Relaxed crystal structures

CuGaS2 (I-42d), relaxed in B3LYP:
{"group": "I-42d", "cell": {"a": 5.452, "c": 10.687}, "sites": [["Cu", "4a", 0, 0, 0], ["Ga", "4b", 0, 0, 0.5], ["S", "8d", 0.2577, 0.25, 0.125]]}

LiCuZrTe3 (C2/m), relaxed in B3LYP:
{"group": "C2/m", "cell": {"a": 21.074, "b": 4.213, "c": 7.743, "beta": 92.63}, "sites": [["Li", "4i", 0.1985, 0, 0.4497], ["Cu", "4i", 0.4576, 0, 0.8533], ["Zr", "4i", 0.1473, 0, 0.0505], ["Te", "4i", 0.074, 0, 0.3362], ["Te", "4i", 0.26, 0, 0.7849], ["Te", "4i", 0.4103, 0, 0.1603]]}

LiCuZrTe3 (Pnma), relaxed in B3LYP:
{"group": "Pnma", "cell": {"a": 14.925, "b": 4.161, "c": 11.381}, "sites": [["Li", "4c", 0.2877, 0.75, 0.6883], ["Cu", "4c", 0.9852, 0.75, 0.3897], ["Zr", "4c", 0.9812, 0.25, 0.1832], ["Te", "4c", 0.093, 0.25, 0.3841], ["Te", "4c", 0.0973, 0.75, 0.0693], ["Te", "4c", 0.8511, 0.75, 0.2426]]}

CuHg2AlS4 (I-4), relaxed in B3LYP:
{"group": "I-4", "cell": {"a": 5.73, "c": 11.243}, "sites": [["Cu", "2a", 0, 0, 0], ["Hg", "2b", 0, 0, 0.5], ["Hg", "2c", 0, 0.5, 0.25], ["Al", "2d", 0, 0.5, 0.75], ["S", "8g", 0.2083, 0.2581, 0.8721]]}

CuHg2AlS4 (I-4), relaxed in HSEsol:
{"group": "I-4", "cell": {"a": 5.573, "c": 10.943}, "sites": [["Cu", "2a", 0, 0, 0], ["Hg", "2b", 0, 0, 0.5], ["Hg", "2c", 0, 0.5, 0.25], ["Al", "2d", 0, 0.5, 0.75], ["S", "8g", 0.2106, 0.2538, 0.874]]}

HgS (F-43m), relaxed in B3LYP:
{"group": "F-43m", "cell": {"a": 6.039}, "sites": [["Hg", "4a", 0, 0, 0], ["S", "4c", 0.25, 0.25, 0.25]]}

Cu2InBS4 (I-4), relaxed in B3LYP:
{"group": "I-4", "cell": {"a": 5.356, "c": 10.349}, "sites": [["Cu", "2a", 0, 0, 0], ["Cu", "2c", 0, 0.5, 0.25], ["In", "2b", 0, 0, 0.5], ["B", "2d", 0, 0.5, 0.75], ["S", "8g", 0.2021, 0.2738, 0.8567]]}

CuMg2GaS4 (I-42m), relaxed in B3LYP:
{"group": "I-42m", "cell": {"a": 5.598, "c": 10.999}, "sites": [["Cu", "2a", 0, 0, 0], ["Mg", "4d", 0, 0.5, 0.25], ["Ga", "2b", 0, 0, 0.5], ["S", "8i", 0.2425, 0.2425, 0.3815]]}

CuMg2GaS4 (Pmn21), relaxed in B3LYP:
{"group": "Pmn2_1", "cell": {"a": 7.912, "b": 6.786, "c": 6.433}, "sites": [["Ga", "2a", 0, 0.8299, 0], ["Cu", "2a", 0, 0.1613, 0.5019], ["Mg", "4b", 0.2488, 0.3262, 0.0005], ["S", "2a", 0, 0.8348, 0.3597], ["S", "2a", 0, 0.148, 0.8729], ["S", "4b", 0.2563, 0.3264, 0.385]]}

Cu3AsSe2S2 (C2), relaxed in B3LYP:
{"group": "C2", "cell": {"a": 12.231, "b": 5.548, "c": 5.56, "beta": 116.32}, "sites": [["Cu", "2a", 0, 0, 0], ["Cu", "4c", 0.2504, 0.4821, 0.2785], ["As", "2b", 0, 0.4694, 0.5], ["Se", "4c", 0.1281, 0.7214, 0.8703], ["S", "4c", 0.1216, 0.2384, 0.3804]]}
